Relaxed crystal structures

BiScO4 (I41md), relaxed in r2SCAN:
{"group": "I4_1md", "cell": {"a": 6.872, "c": 6.586}, "sites": [["Bi", "4a", 0, 0, 0], ["Sc", "4a", 0, 0, 0.4819], ["O", "8b", 0, 0.3104, -0.0057], ["O", "8b", 0, 0.3036, 0.4876]]}
